Relaxed crystal structures

SrMg2Ga2N4 (C2/m), relaxed in r2SCAN:
{"group": "C2/m", "cell": {"a": 11.754, "b": 3.345, "c": 8.377, "beta": 135.12}, "sites": [["Sr", "2a", 0, 0, 0], ["Mg", "4i", 0.1776, 0, 0.5393], ["Ga", "4i", 0.3702, 0, 0.1798], ["N", "4i", 0.2282, 0, 0.8329], ["N", "4i", 0.4118, 0, 0.6649]]}
